Relaxed structures from a DFT study of cleavage through a sheet of Ti on Cu sites in the (111) plane of Cu (Fm-3m); 4.52 Ti per nm² or 1 per 4 primitive cells of the plane, neutral cell, cut between atomic planes 2.06 Å apart

They can include metastable forms, forms that only their symmetry keeps from distorting, and reference structures, such as a clean host or a free molecule. Many lattices were held, and may come from another functional. Learned potentials proposed many of the starting structures, and made any amorphous part.

A slab (27 Cu and 1 Ti atoms), relaxed in r2SCAN with the first 4 atoms held:
28
Lattice="5.0534 0 0 2.5267 4.3764 0 0 0 24.9" pbc="T T F"
Cu 1.264 0.728 12.439
Cu 3.79 0.728 12.439
Cu 2.527 2.917 12.439
Cu 5.054 2.917 12.439
Cu 1.264 0.728 6.29
Cu 3.79 0.728 6.291
Cu 2.527 2.917 6.291
Cu 5.054 2.917 6.291
Cu 2.527 1.458 8.334
Cu 5.054 1.458 8.334
Cu 3.79 3.646 8.334
Cu 6.317 3.646 8.331
Cu 1.264 2.189 10.383
Cu 3.79 2.187 10.381
Cu 2.525 4.374 10.383
Cu 5.055 4.374 10.383
Cu 2.527 1.458 14.499
Cu 5.053 1.458 14.499
Cu 3.79 3.646 14.499
Cu 6.317 3.646 14.51
Cu 3.79 2.187 16.545
Cu 0.016 0.008 16.572
Cu 2.511 0.008 16.572
Cu 1.264 2.169 16.572
Cu 3.79 0.731 18.595
Cu 2.529 2.916 18.595
Cu 5.052 2.916 18.595
Ti 1.264 0.728 18.897

A slab (27 Cu and 1 Ti atoms, net moment 1.2 μB), relaxed in r2SCAN with the first 4 atoms held:
28
Lattice="5.0534 0 0 2.5267 4.3764 0 0 0 24.9" pbc="T T F"
Cu 1.264 0.728 12.439
Cu 3.79 0.728 12.439
Cu 2.527 2.917 12.439
Cu 5.054 2.917 12.439
Cu 1.264 0.728 6.294
Cu 3.79 0.728 6.294
Cu 2.527 2.917 6.294
Cu 5.054 2.917 6.294
Cu 2.527 1.458 8.337
Cu 5.054 1.458 8.337
Cu 3.79 3.646 8.337
Cu 6.317 3.646 8.335
Cu 1.264 2.188 10.386
Cu 3.79 2.187 10.385
Cu 2.526 4.375 10.386
Cu 5.055 4.375 10.386
Cu 2.527 1.458 14.496
Cu 5.054 1.458 14.496
Cu 3.79 3.646 14.496
Cu 6.317 3.646 14.513
Cu 3.79 2.187 16.534
Cu 0.018 0.009 16.567
Cu 2.509 0.009 16.567
Cu 1.264 2.167 16.567
Cu 3.79 0.725 18.576
Cu 2.524 2.918 18.576
Cu 5.057 2.918 18.576
Ti 1.264 0.728 18.978

A periodic cell of the crystal with a sheet of the guest (Cu27Ti), relaxed in r2SCAN with its height free:
{"group": "R-3m", "cell": {"a": 5.053, "c": 43.723}, "sites": [["Cu", "6c", 0, 0, 0.1429], ["Cu", "6c", 0, 0, 0.2858], ["Cu", "6c", 0, 0, 0.4298], ["Cu", "9e", 0, 0.5, 0], ["Cu", "18h", 0.0009, 0.5004, 0.8569], ["Cu", "18h", 0.0011, 0.5006, 0.429], ["Cu", "18h", 0.0028, 0.5014, 0.2845], ["Ti", "3a", 0, 0, 0]]}
